Relaxed crystal structures

Ti4GaC3 (R-3m), relaxed in r2SCAN:
{"group": "R-3m", "cell": {"a": 3.076, "c": 34.827}, "sites": [["Ga", "3a", 0, 0, 0], ["Ti", "6c", 0, 0, 0.1322], ["Ti", "6c", 0, 0, 0.3964], ["C", "3b", 0, 0, 0.5], ["C", "6c", 0, 0, 0.2397]]}

MgHf4C3 (R-3m), relaxed in r2SCAN:
{"group": "R-3m", "cell": {"a": 3.29, "c": 39.282}, "sites": [["Mg", "3a", 0, 0, 0], ["Hf", "6c", 0, 0, 0.1339], ["Hf", "6c", 0, 0, 0.4012], ["C", "3b", 0, 0, 0.5], ["C", "6c", 0, 0, 0.2363]]}

Zr4CdC3 (R-3m), relaxed in r2SCAN:
{"group": "R-3m", "cell": {"a": 3.347, "c": 38.858}, "sites": [["Cd", "3a", 0, 0, 0], ["Zr", "6c", 0, 0, 0.133], ["Zr", "6c", 0, 0, 0.3987], ["C", "3b", 0, 0, 0.5], ["C", "6c", 0, 0, 0.2383]]}

Zr4InC3 (R-3m), relaxed in r2SCAN:
{"group": "R-3m", "cell": {"a": 3.357, "c": 38.679}, "sites": [["In", "3a", 0, 0, 0], ["Zr", "6c", 0, 0, 0.1329], ["Zr", "6c", 0, 0, 0.3984], ["C", "3b", 0, 0, 0.5], ["C", "6c", 0, 0, 0.2385]]}

Nb4ZnC3 (R-3m), relaxed in r2SCAN:
{"group": "R-3m", "cell": {"a": 3.144, "c": 36.104}, "sites": [["Zn", "3a", 0, 0, 0], ["Nb", "6c", 0, 0, 0.1297], ["Nb", "6c", 0, 0, 0.3945], ["C", "3b", 0, 0, 0.5], ["C", "6c", 0, 0, 0.2399]]}

Zr4C3S (R-3m), relaxed in PBEsol:
{"group": "R-3m", "cell": {"a": 3.374, "c": 33.995}, "sites": [["S", "3a", 0, 0, 0], ["Zr", "6c", 0, 0, 0.1291], ["Zr", "6c", 0, 0, 0.3874], ["C", "3b", 0, 0, 0.5], ["C", "6c", 0, 0, 0.2465]]}

Ti4InC3 (R-3m), relaxed in r2SCAN:
{"group": "R-3m", "cell": {"a": 3.107, "c": 36.079}, "sites": [["In", "3a", 0, 0, 0], ["Ti", "6c", 0, 0, 0.1337], ["Ti", "6c", 0, 0, 0.401], ["C", "3b", 0, 0, 0.5], ["C", "6c", 0, 0, 0.2371]]}

Zr4C3Se (R-3m), relaxed in PBEsol:
{"group": "R-3m", "cell": {"a": 3.39, "c": 34.823}, "sites": [["Se", "3a", 0, 0, 0], ["Zr", "6c", 0, 0, 0.1302], ["Zr", "6c", 0, 0, 0.3905], ["C", "3b", 0, 0, 0.5], ["C", "6c", 0, 0, 0.2447]]}

Zr4C3Se (R-3m), relaxed in r2SCAN:
{"group": "R-3m", "cell": {"a": 3.425, "c": 35.131}, "sites": [["Se", "3a", 0, 0, 0], ["Zr", "6c", 0, 0, 0.1303], ["Zr", "6c", 0, 0, 0.3906], ["C", "3b", 0, 0, 0.5], ["C", "6c", 0, 0, 0.2452]]}

Zr4SnC3 (R-3m), relaxed in r2SCAN:
{"group": "R-3m", "cell": {"a": 3.37, "c": 38.16}, "sites": [["Sn", "3a", 0, 0, 0], ["Zr", "6c", 0, 0, 0.1326], ["Zr", "6c", 0, 0, 0.3975], ["C", "3b", 0, 0, 0.5], ["C", "6c", 0, 0, 0.2393]]}

Zr4GaC3 (R-3m), relaxed in r2SCAN:
{"group": "R-3m", "cell": {"a": 3.343, "c": 37.175}, "sites": [["Ga", "3a", 0, 0, 0], ["Zr", "6c", 0, 0, 0.1312], ["Zr", "6c", 0, 0, 0.3934], ["C", "3b", 0, 0, 0.5], ["C", "6c", 0, 0, 0.2413]]}

Zr4TlC3 (R-3m), relaxed in r2SCAN:
{"group": "R-3m", "cell": {"a": 3.366, "c": 38.597}, "sites": [["Tl", "3a", 0, 0, 0], ["Zr", "6c", 0, 0, 0.1329], ["Zr", "6c", 0, 0, 0.3985], ["C", "3b", 0, 0, 0.5], ["C", "6c", 0, 0, 0.2386]]}

Zr4C3O (R-3m), relaxed in r2SCAN:
{"group": "R-3m", "cell": {"a": 3.325, "c": 32.379}, "sites": [["O", "3a", 0, 0, 0], ["Zr", "6c", 0, 0, 0.126], ["Zr", "6c", 0, 0, 0.3783], ["C", "3b", 0, 0, 0.5], ["C", "6c", 0, 0, 0.2526]]}
